Relaxed structures from a DFT study of PH3 adsorbed on Si(100)-(2×1), with one OH and one H on each dimer, and every OH on the same side of the row

They can include metastable forms and reference structures, such as a clean host or a free molecule. Learned potentials proposed many of the starting structures, and made any amorphous part.

A slab (H27O4PSi56), relaxed in r2SCAN+rVV10 with the first 32 atoms held:
88
Lattice="10.8715 0 0 0 10.8715 0 0 0 28" pbc="T T F"
H 0.806 0.806 5.006
H 6.239 0.804 5
H 1.912 1.912 5.006
H 7.35 1.914 5
H 3.524 3.524 5.006
H 8.957 3.522 5
H 4.63 4.63 5.006
H 10.068 4.632 5
H 0.804 6.239 5
H 6.242 6.242 5.006
H 7.348 7.348 5.006
H 1.914 7.35 5
H 3.522 8.957 5
H 8.959 8.959 5.006
H 4.632 10.068 5
H 10.066 10.066 5.006
Si 0 0 5.928
Si 5.436 0 5.928
Si 2.718 2.718 5.928
Si 8.154 2.718 5.928
Si 0 5.436 5.928
Si 5.436 5.436 5.928
Si 2.718 8.154 5.928
Si 8.154 8.154 5.928
Si 4.077 1.359 7.287
Si 9.513 1.359 7.287
Si 1.359 4.077 7.287
Si 6.795 4.077 7.287
Si 4.077 6.795 7.287
Si 9.513 6.795 7.287
Si 1.359 9.513 7.287
Si 6.795 9.513 7.287
Si 8.13 0.022 8.643
Si 5.45 2.693 8.645
Si 10.85 2.743 8.644
Si 8.182 5.418 8.643
Si 2.695 5.456 8.645
Si 0.019 8.124 8.643
Si 5.415 8.178 8.643
Si 2.743 10.858 8.644
Si 1.368 1.373 9.925
Si 4.064 4.067 9.929
Si 6.804 6.802 9.919
Si 9.505 9.502 9.917
Si 6.789 1.357 10.078
Si 9.52 4.085 10.082
Si 1.355 6.787 10.082
Si 4.081 9.52 10.076
Si 5.464 5.41 11.214
Si 0.025 10.844 11.206
Si 2.704 2.728 11.284
Si 8.151 8.156 11.263
Si 5.436 0 11.489
Si 8.158 2.718 11.457
Si 0.009 5.429 11.504
Si 2.722 8.152 11.458
Si 9.597 1.268 12.647
Si 4.008 1.429 12.743
Si 6.737 4.135 12.726
Si 4.16 6.705 12.657
Si 9.448 6.866 12.739
Si 1.303 9.576 12.718
Si 1.413 4.008 12.812
Si 6.857 9.449 12.763
Si 2.212 0.495 13.944
Si 4.941 3.224 13.946
Si 7.649 5.937 13.939
Si 5.908 7.621 13.93
Si 10.369 8.677 13.928
Si 8.671 10.402 13.936
Si 0.454 2.162 13.962
Si 3.254 4.963 13.956
H 2.571 0.11 15.343
H 5.317 2.868 15.348
H 8.002 5.572 15.348
H 10.738 8.341 15.338
O 8.255 0.016 15.469
O 10.688 2.367 15.477
O 2.9 5.503 15.493
O 5.284 7.913 15.454
H 8.823 0.708 15.831
H 3.466 6.227 15.79
H 0.046 3.177 15.975
H 5.806 8.473 16.036
H 0.307 6.412 16.351
P 0.261 5.192 17.059
H 10.086 5.585 17.931
H 1.307 5.505 17.954

A slab (H27O4PSi56), relaxed in r2SCAN+rVV10 with the first 32 atoms held:
88
Lattice="10.8715 0 0 0 10.8715 0 0 0 28" pbc="T T F"
H 0.806 0.806 5.006
H 6.239 0.804 5
H 1.912 1.912 5.006
H 7.35 1.914 5
H 3.524 3.524 5.006
H 8.957 3.522 5
H 4.63 4.63 5.006
H 10.068 4.632 5
H 0.804 6.239 5
H 6.242 6.242 5.006
H 7.348 7.348 5.006
H 1.914 7.35 5
H 3.522 8.957 5
H 8.959 8.959 5.006
H 4.632 10.068 5
H 10.066 10.066 5.006
Si 0 0 5.928
Si 5.436 0 5.928
Si 2.718 2.718 5.928
Si 8.154 2.718 5.928
Si 0 5.436 5.928
Si 5.436 5.436 5.928
Si 2.718 8.154 5.928
Si 8.154 8.154 5.928
Si 4.077 1.359 7.287
Si 9.513 1.359 7.287
Si 1.359 4.077 7.287
Si 6.795 4.077 7.287
Si 4.077 6.795 7.287
Si 9.513 6.795 7.287
Si 1.359 9.513 7.287
Si 6.795 9.513 7.287
Si 8.133 0.024 8.644
Si 5.461 2.703 8.643
Si 10.847 2.74 8.643
Si 8.167 5.412 8.645
Si 2.696 5.462 8.644
Si 0.028 8.137 8.643
Si 5.413 8.174 8.645
Si 2.737 10.841 8.642
Si 1.351 1.347 9.915
Si 4.085 4.09 9.923
Si 6.781 6.786 9.93
Si 9.521 9.519 9.921
Si 6.799 1.366 10.077
Si 9.506 4.075 10.077
Si 1.366 6.803 10.081
Si 4.073 9.505 10.083
Si 2.743 2.69 11.203
Si 8.18 8.129 11.218
Si 10.869 0.002 11.263
Si 5.422 5.444 11.283
Si 8.154 2.718 11.489
Si 0.003 5.436 11.457
Si 2.727 8.147 11.503
Si 5.441 10.87 11.459
Si 1.443 3.985 12.644
Si 4.021 1.424 12.715
Si 6.725 4.146 12.742
Si 9.455 6.853 12.727
Si 6.876 9.423 12.664
Si 1.296 9.585 12.741
Si 9.575 1.294 12.762
Si 4.129 6.723 12.809
Si 2.215 0.528 13.927
Si 0.516 2.25 13.934
Si 4.93 3.213 13.944
Si 7.658 5.941 13.947
Si 10.37 8.654 13.939
Si 8.629 10.339 13.933
Si 3.171 4.877 13.961
Si 5.967 7.676 13.955
H 2.586 0.201 15.338
H 5.287 2.826 15.342
H 8.034 5.583 15.348
H 10.725 8.287 15.347
O 0.101 2.737 15.467
O 2.531 5.077 15.476
O 5.593 8.206 15.492
O 8.014 10.637 15.46
H 0.67 3.431 15.826
H 6.172 8.908 15.813
H 8.54 0.33 16.034
H 2.742 5.893 15.972
H 2.945 9.122 16.23
P 2.904 7.941 17.002
H 1.834 8.364 17.831
H 3.928 8.32 17.897
